Relaxed structures from a DFT study of the aqueous equilibrium [As(OH)3] ⇌ [AsO(OH)2]⁻ + H⁺

They can include metastable forms and fragments. Learned potentials proposed many of the starting structures.

A dissolved species (1 As, 3 H and 3 O atoms, singlet), relaxed in B3LYP-D4 in a continuum of water:
7
pbc="F F F"
As -0.041 0.197 -0.812
O 0.728 -1.33 -0.203
O 0.75 1.37 0.331
O -1.509 -0.201 0.18
H 0.743 1.038 1.247
H 1.557 -1.484 -0.686
H -2.228 0.41 -0.056

A dissolved species (1 As, 3 H and 3 O atoms, singlet), relaxed in B3LYP-D4 in a continuum of water:
7
pbc="F F F"
As 0.386 0.157 -0.5
O 0.955 -1.132 0.641
O -1.065 -0.867 -0.858
O -0.442 1.18 0.769
H 1.873 -0.949 0.904
H -1.544 -0.494 -1.617
H -0.163 2.105 0.66

A dissolved species (1 As, 3 H and 3 O atoms, singlet), relaxed in B3LYP-D4 in a continuum of water:
7
pbc="F F F"
As -0.369 0.295 0.901
O -1.43 -0.709 -0.178
O 1.219 -0.515 0.508
O -0.044 1.688 -0.203
H -1.013 -0.867 -1.044
H 1.345 -1.287 1.086
H 0.292 1.396 -1.07

A dissolved species (1 As, 3 H and 3 O atoms, singlet), relaxed in B3LYP-D4 in a continuum of water:
7
pbc="F F F"
As 0.229 -0.408 0.462
O -1.556 -0.117 0.474
O 0.48 1.378 0.666
O 0.348 -0.441 -1.362
H 1.413 1.546 0.879
H 1.109 -0.989 -1.62
H -2.023 -0.97 0.5

A dissolved species with 12 outer waters (1 As, 27 H and 15 O atoms, singlet), relaxed in B3LYP-D4 in a continuum of water:
43
pbc="F F F"
As 1.684 -1.139 -0.661
O 0.291 -0.966 0.527
O 0.815 -2.127 -1.874
O 1.448 0.439 -1.534
H 0.674 -0.78 1.431
H -0.104 -1.797 -2.127
H 1.784 1.182 -0.959
O 3.572 0.863 1.943
H 3.153 1.484 1.294
H 4.056 1.427 2.564
O -1.62 -1.357 -2.641
H -2.267 -1.646 -1.957
H -1.555 -0.376 -2.549
O -0.104 3.1 1.388
H -0.721 2.365 1.139
H -0.033 3.056 2.354
O -4.065 -0.087 0.895
H -3.88 -0.915 0.386
H -4.233 -0.381 1.803
O -3.307 -2.248 -0.603
H -2.6 -2.703 -0.063
H -3.954 -2.933 -0.829
O 2.231 2.4 0.152
H 1.403 2.704 0.604
H 2.653 3.203 -0.233
O -1.072 1.319 -2.237
H -1.414 1.354 -1.315
H -0.135 1.047 -2.092
O -1.594 1.04 0.467
H -2.48 0.672 0.701
H -0.967 0.277 0.475
O -1.259 -3.25 0.812
H -0.791 -3.883 0.221
H -0.7 -2.438 0.76
O 1.383 -0.415 2.931
H 2.196 0.082 2.654
H 0.843 0.231 3.412
O 3.499 4.589 -0.958
H 3.053 4.896 -1.764
H 3.497 5.363 -0.372
O 0.287 -4.694 -1.02
H -0.2 -5.145 -1.726
H 0.531 -3.814 -1.398

A dissolved species with 12 outer waters (1 As, 27 H and 15 O atoms, singlet), relaxed in B3LYP-D4 in a continuum of water:
43
pbc="F F F"
As 1.394 1.494 -1.443
O 2.701 0.898 -0.351
O 0.436 -0.06 -1.332
O 0.643 2.376 -0.057
H 3.25 0.166 -0.751
H -0.484 0.047 -1.684
H -0.058 3.029 -0.348
O -2.292 3.333 2.03
H -3.22 3.062 2.099
H -1.775 2.495 2.101
O 1.008 -2.975 0.908
H 1.264 -2.091 1.265
H 1.245 -2.919 -0.044
O -2.224 0.16 -1.918
H -2.459 -0.127 -0.996
H -2.609 -0.505 -2.509
O 4.274 -1.821 1.716
H 3.416 -1.441 1.987
H 4.21 -2.761 1.943
O -1.391 4.063 -0.517
H -1.964 3.632 -1.195
H -1.813 3.861 0.35
O 1.681 -2.412 -1.744
H 1.399 -2.867 -2.551
H 1.178 -1.556 -1.714
O 4.124 -1.295 -1.043
H 3.352 -1.812 -1.364
H 4.23 -1.563 -0.101
O -2.565 -0.565 0.665
H -2.284 -1.515 0.784
H -3.445 -0.499 1.066
O 1.747 -0.464 1.863
H 2.059 0.046 1.077
H 0.897 -0.034 2.098
O -0.676 1.045 1.93
H -0.194 1.481 1.184
H -1.331 0.453 1.492
O -1.695 -3.085 1.001
H -1.971 -3.679 0.286
H -0.699 -3.066 0.953
O -2.852 2.771 -2.466
H -2.694 1.812 -2.281
H -3.811 2.887 -2.391

A dissolved species with 12 outer waters (1 As, 27 H and 15 O atoms, singlet), relaxed in B3LYP-D4 in a continuum of water:
43
pbc="F F F"
As 1.042 0.119 -2.061
O 2.106 -1.007 -1.131
O -0.074 -1.241 -2.463
O 0.053 0.744 -0.656
H 2.809 -0.495 -0.64
H -0.832 -0.892 -3.007
H 0.219 1.724 -0.51
O -2.25 -0.138 -3.687
H -2.529 0.301 -2.845
H -2.953 -0.774 -3.888
O 3.902 0.407 0.302
H 4.686 -0.101 0.559
H 3.41 0.575 1.145
O -2.514 3.515 -0.047
H -2.917 4.169 -0.638
H -2.673 2.641 -0.483
O -1.555 -2.64 -0.552
H -0.99 -2.134 -1.18
H -0.97 -2.848 0.21
O 0.253 -3.114 1.52
H 0.145 -3.806 2.189
H 1.016 -3.388 0.948
O 2.343 0.903 2.498
H 1.511 0.372 2.335
H 2.674 0.625 3.366
O -2.629 1.018 -1.213
H -1.67 0.875 -1.02
H -3.084 0.321 -0.679
O 0.074 -0.356 1.86
H 0.155 -1.333 1.789
H 0.026 -0.031 0.929
O -3.619 -1.083 0.251
H -2.886 -1.693 -0.029
H -4.429 -1.479 -0.103
O 0.268 3.359 -0.207
H -0.695 3.528 -0.089
H 0.681 3.469 0.683
O 2.169 -3.596 -0.322
H 2.165 -2.669 -0.67
H 3.076 -3.748 -0.018
O 1.594 3.531 2.21
H 1.026 3.772 2.957
H 1.868 2.597 2.386

A dissolved species (1 As, 2 H and 3 O atoms, charge -1, singlet), relaxed in B3LYP-D4 in a continuum of water:
6
pbc="F F F"
As 0.489 -0.524 -0.469
O 0.168 -0.02 -2.055
O -1.301 -0.643 0.11
O 0.804 1.183 0.265
H 1.156 1.074 1.165
H -1.315 -1.07 0.984

A dissolved species (1 As, 2 H and 3 O atoms, charge -1, singlet), relaxed in B3LYP-D4 in a continuum of water:
6
pbc="F F F"
As 0.5 -0.727 -0.325
O 0.039 -0.24 -1.884
O -1.209 -0.605 0.459
O 1.157 0.882 0.388
H 0.671 1.627 -0.009
H -1.159 -0.937 1.371

A dissolved species (1 As, 2 H and 3 O atoms, charge -1, singlet), relaxed in B3LYP-D4 in a continuum of water:
6
pbc="F F F"
As 0.645 0.461 -0.692
O 1.168 -0.901 0.492
O -0.547 -0.353 -1.593
O -0.427 1.398 0.532
H 0.423 -1.518 0.608
H -1.263 0.913 0.652

A dissolved species (1 As, 2 H and 3 O atoms, charge -1, singlet), relaxed in B3LYP-D4 in a continuum of water:
6
pbc="F F F"
As -0.385 0.537 -0.461
O 0.668 0.55 -1.792
O 0.853 0.435 0.968
O -0.67 -1.312 -0.409
H 0.864 1.298 1.415
H -1.329 -1.51 0.278

A dissolved species with 12 outer waters (1 As, 26 H and 15 O atoms, charge -1, singlet), relaxed in B3LYP-D4 in a continuum of water:
42
pbc="F F F"
As 1.301 1.457 0.043
O 1.467 -0.251 0.752
O 0.209 1.153 -1.265
O 0.096 2.098 1.298
H 0.595 -0.704 0.918
H -0.845 2.01 1.005
O 0.545 -4.015 0.384
H 0.499 -4.758 1.004
H 1.437 -3.607 0.534
O -3.152 -0.564 -3.34
H -2.688 0.21 -3.754
H -4.09 -0.321 -3.332
O -1.497 3.045 -1.979
H -1.06 3.906 -2.047
H -0.78 2.4 -1.693
O -1.959 -0.322 -0.834
H -2.413 -0.467 -1.696
H -1.122 0.191 -1.043
O -0.812 -1.712 1.194
H -0.439 -2.574 0.902
H -1.33 -1.369 0.428
O 3.216 -2.62 3.58
H 2.926 -1.671 3.607
H 2.499 -3.114 4.005
O 0.355 1.564 3.957
H 0.245 1.792 2.997
H 0.522 2.41 4.398
O 2.893 -2.651 0.785
H 3.055 -2.72 1.754
H 2.495 -1.757 0.679
O -1.7 1.53 -4.338
H -1.722 2.167 -3.587
H -0.803 1.125 -4.256
O -2.602 2.035 0.453
H -2.395 2.599 -0.321
H -2.55 1.129 0.066
O 2.564 -0.004 3.268
H 1.855 0.521 3.702
H 2.228 -0.094 2.343
O 0.764 0.392 -3.732
H 0.658 0.676 -2.775
H 1.53 0.885 -4.06

A dissolved species with 12 outer waters (1 As, 26 H and 15 O atoms, charge -1, singlet), relaxed in B3LYP-D4 in a continuum of water:
42
pbc="F F F"
As 1.637 0.966 -0.766
O 2.156 -0.666 -0.1
O 0.52 0.453 -1.987
O 0.439 1.413 0.601
H 1.389 -1.289 0.012
H -0.287 0.742 0.703
O -1.629 -0.404 0.828
H -1.999 -0.107 -0.041
H -1.089 -1.204 0.614
O 0.318 -4.109 -1.686
H -0.529 -4.486 -1.968
H 0.459 -3.321 -2.274
O 0.79 -2.502 3.126
H 1.559 -1.897 2.994
H 0.049 -1.894 3.348
O -0.887 3.764 0.219
H -0.398 2.916 0.378
H -1.468 3.865 0.988
O -1.331 -0.679 3.564
H -1.536 -0.457 2.628
H -0.969 0.138 3.939
O 1.557 1.742 3.064
H 0.839 1.703 3.712
H 1.113 1.657 2.181
O 0.135 -2.412 0.442
H 0.381 -2.701 1.351
H 0.171 -3.174 -0.183
O -0.011 2.449 -3.677
H -0.24 2.051 -4.53
H 0.226 1.678 -3.081
O 0.822 -1.888 -3.185
H 0.285 -1.815 -3.988
H 0.714 -1.005 -2.716
O -2.144 0.378 -1.718
H -2.36 1.33 -1.828
H -1.151 0.366 -1.821
O -2.236 3.181 -2.15
H -1.804 3.437 -1.302
H -1.481 3.008 -2.759
O 2.85 -0.698 2.58
H 2.45 0.148 2.885
H 2.694 -0.678 1.605

A dissolved species with 12 outer waters (1 As, 26 H and 15 O atoms, charge -1, singlet), relaxed in B3LYP-D4 in a continuum of water:
42
pbc="F F F"
As 1.662 0.594 -0.841
O 2.038 -0.935 0.161
O 0.403 -0.008 -1.852
O 0.649 1.472 0.451
H 1.231 -1.396 0.521
H -0.268 1.106 0.537
O -0.055 -2.332 1.246
H -0.346 -1.771 1.998
H -0.733 -2.192 0.553
O -1.95 0.549 0.936
H -1.92 -0.223 0.317
H -1.697 0.194 1.816
O 1.405 1.097 3.079
H 2.19 0.51 2.994
H 1.186 1.316 2.141
O -3.379 -0.593 -2.88
H -4.236 -0.296 -2.538
H -2.808 0.221 -2.888
O -2.47 2.904 -0.481
H -1.651 3.429 -0.333
H -2.361 2.127 0.109
O 1.329 -2.052 -3.406
H 0.976 -1.289 -2.879
H 1.996 -2.442 -2.804
O 3.536 -0.583 2.402
H 3.565 -1.439 2.855
H 3.044 -0.757 1.557
O 0.057 4.066 -0.119
H 0.168 4.587 0.69
H 0.367 3.154 0.117
O -0.774 -0.506 3.228
H 0.033 0.071 3.307
H -1.088 -0.669 4.13
O -1.635 1.506 -2.774
H -1.946 2.037 -2.005
H -0.843 1.009 -2.432
O -1.586 -1.454 -0.897
H -0.809 -0.935 -1.27
H -2.307 -1.322 -1.551
O 3.208 -2.858 -1.406
H 3.011 -3.712 -0.992
H 2.811 -2.184 -0.799
